Relaxed surfaces of Pr4W8Si8C3 (P4/mmm)

Miller indices refer to the conventional cell with roughly a = 5.9 Å, c = 10.9 Å. A slab's termination, or an adsorbate's site, needn't be the most stable one. Unless it was free, the lattice is the bulk crystal's, which may come from another functional.

A (001) slab (3 C, 4 Pr, 8 Si and 8 W atoms), relaxed in r2SCAN with the first 6 atoms held:
23
Lattice="5.9437 0 0 0 5.9437 0 0 0 26.4462" pbc="T T F"
Si 2.972 0 11.957
Si 0 2.972 11.957
Pr 2.972 2.972 13.146
Pr 0 0 13.213
Si 2.972 0 14.405
Si 0 2.972 14.405
Pr 2.972 2.972 8.016
Si 2.972 0 8.963
Si 0 2.972 8.963
C 0 0 10.437
W 1.425 1.425 10.479
W 4.519 1.425 10.479
W 1.425 4.519 10.479
W 4.519 4.519 10.479
W 1.506 1.506 15.911
W 4.438 1.506 15.911
W 1.506 4.438 15.911
W 4.438 4.438 15.911
C 0 0 16.005
C 2.972 2.972 16.162
Si 2.972 0 17.526
Si 0 2.972 17.526
Pr 0 0 18.461

A (001) slab (3 C, 4 Pr, 8 Si and 8 W atoms), relaxed in r2SCAN with the first 11 atoms held:
23
Lattice="5.9437 0 0 0 5.9437 0 0 0 25.3207" pbc="T T F"
C 0 0 10.53
W 1.438 1.438 10.53
W 4.506 1.438 10.53
W 1.438 4.506 10.53
W 4.506 4.506 10.53
Si 2.972 0 12.024
Si 0 2.972 12.024
Pr 2.972 2.972 13.213
Pr 0 0 13.28
Si 2.972 0 14.472
Si 0 2.972 14.472
Pr 0 0 7.941
Pr 2.972 2.972 8.083
Si 2.972 0 8.936
Si 0 2.972 8.936
C 0 0 16.001
W 1.486 1.486 16.009
W 4.458 1.486 16.009
C 2.972 2.972 15.956
W 1.486 4.458 16.009
W 4.458 4.458 16.009
Si 2.972 0 17.384
Si 0 2.972 17.384

A (103) slab (12 C, 16 Pr, 32 Si and 32 W atoms), relaxed in r2SCAN with the first 35 atoms held:
92
Lattice="5.9437 0 0 0 20.9266 0 0 0 27.7557" pbc="T T F"
W 1.438 4.092 11.694
W 4.506 4.092 11.694
Pr 0 9.37 11.679
W 1.486 14.596 11.669
W 4.457 14.596 11.669
Pr 2.972 19.857 11.716
Si 0 6.181 12.164
Si 2.972 16.665 12.198
C 0 2.867 12.447
C 2.972 13.33 12.447
Si 2.972 9.995 12.695
Si 0 20.479 12.729
W 1.438 1.641 13.199
W 4.506 1.641 13.199
Pr 2.972 6.803 13.177
W 1.486 12.064 13.224
W 4.457 12.064 13.224
Pr 0 17.289 13.214
Si 2.972 3.648 13.719
Si 0 14.133 13.754
C 0 10.798 14.002
Si 0 7.462 14.25
Si 2.972 17.947 14.285
Pr 0 4.306 14.79
W 1.486 9.531 14.78
W 4.457 9.531 14.78
Pr 2.972 14.792 14.827
W 1.438 19.954 14.805
W 4.506 19.954 14.805
Si 0 1.116 15.275
Si 2.972 11.601 15.309
C 2.972 8.265 15.558
C 0 18.729 15.558
Si 2.972 4.93 15.806
Si 0 15.414 15.84
C 0 19.241 7.422
Si 0 17.405 7.925
Si 2.972 7.157 8.159
Pr 0 14.455 8.637
Pr 2.972 3.998 8.744
W 1.49 9.111 8.713
W 4.454 9.111 8.713
W 1.507 19.543 8.66
W 4.437 19.543 8.66
Si 2.972 0.693 9.014
Si 0 11.181 8.981
C 2.972 18.236 9.085
C 0 7.927 9.266
Si 0 4.503 9.513
Si 2.972 14.992 9.507
Pr 0 1.395 10.09
W 1.386 6.645 10.073
W 4.557 6.645 10.073
Pr 2.972 11.868 10.135
W 1.548 17.117 10.102
W 4.396 17.117 10.102
Si 2.972 8.644 10.639
Si 0 19.221 10.621
C 0 15.811 10.757
Si 0 12.511 11.117
Si 2.972 2.062 11.152
Pr 2.972 1.747 16.232
W 1.481 7.001 16.314
W 4.463 7.001 16.314
Pr 0 12.226 16.326
W 1.437 17.5 16.311
W 4.507 17.5 16.311
Si 0 9.085 16.897
Si 2.972 19.536 16.858
C 0 5.773 17.181
Si 0 2.405 17.335
Si 2.972 12.948 17.369
W 1.546 4.529 17.89
W 4.397 4.529 17.89
Pr 2.972 9.734 17.873
W 1.386 14.943 17.929
W 4.557 14.943 17.929
Pr 0 20.167 17.911
Si 2.972 6.623 18.522
Si 0 17.081 18.49
C 0 13.663 18.738
C 2.972 3.306 18.841
Si 2.972 0.006 18.997
Si 0 10.411 19.028
W 1.487 2.086 19.247
W 4.457 2.086 19.247
Pr 0 7.122 19.338
W 1.49 12.478 19.297
W 4.454 12.478 19.297
Pr 2.972 17.579 19.253
Si 2.972 14.43 19.839
Si 0 3.965 20.028

A (102) slab (9 C, 12 Pr, 24 Si and 24 W atoms), relaxed in r2SCAN with the first 35 atoms held:
69
Lattice="5.9437 0 0 0 16.1643 0 0 0 28.7412" pbc="T T F"
C 0 3.711 11.808
Pr 2.972 7.715 11.767
C 0 11.793 11.808
Pr 2.972 15.872 11.848
Si 0 0.513 12.723
Si 0 8.568 12.693
W 1.438 2.653 12.782
W 4.506 2.653 12.782
W 1.486 10.7 12.815
W 4.457 10.7 12.815
Si 2.972 4.723 12.906
Si 2.972 12.833 12.936
Pr 0 5.574 13.83
C 2.972 9.608 13.821
Pr 0 13.641 13.813
Si 2.972 6.382 14.707
Si 2.972 14.492 14.737
W 1.486 8.515 14.828
W 4.457 8.515 14.828
W 1.438 0.397 14.861
W 4.506 0.397 14.861
Si 0 2.538 14.92
Si 0 10.647 14.95
Pr 2.972 3.344 15.794
C 0 7.422 15.835
C 0 15.504 15.835
Pr 2.972 11.501 15.876
Si 0 4.197 16.721
W 1.486 6.329 16.842
W 4.457 6.329 16.842
Si 0 12.306 16.75
W 1.438 14.447 16.81
W 4.506 14.447 16.81
Si 2.972 0.352 16.934
Si 2.972 8.462 16.963
C 0 14.433 7.761
Si 0 12.733 8.617
Si 2.972 0.864 8.92
W 1.509 14.967 8.916
W 4.434 14.967 8.916
C 2.972 13.768 9.591
Pr 0 1.788 9.805
Pr 0 10.008 9.906
Si 2.972 2.698 10.574
Si 2.972 10.679 10.622
Si 0 6.853 10.803
W 1.548 12.876 10.809
W 4.396 12.876 10.809
Si 0 15.045 10.891
W 1.473 4.756 10.953
W 4.471 4.756 10.953
Pr 0 9.296 17.809
Pr 0 1.195 17.875
C 2.972 5.272 17.944
W 1.479 4.198 18.681
W 4.464 4.198 18.681
Si 2.972 10.2 18.73
Si 2.972 2.11 18.828
W 1.387 12.255 18.885
W 4.556 12.255 18.885
Si 0 14.46 19.025
Si 0 6.193 19.208
Pr 2.972 15.097 19.682
Pr 2.972 7.221 19.813
C 0 11.205 19.965
W 1.48 10.12 20.716
W 4.464 10.12 20.716
Si 0 8.087 20.763
Si 2.972 12.133 20.868
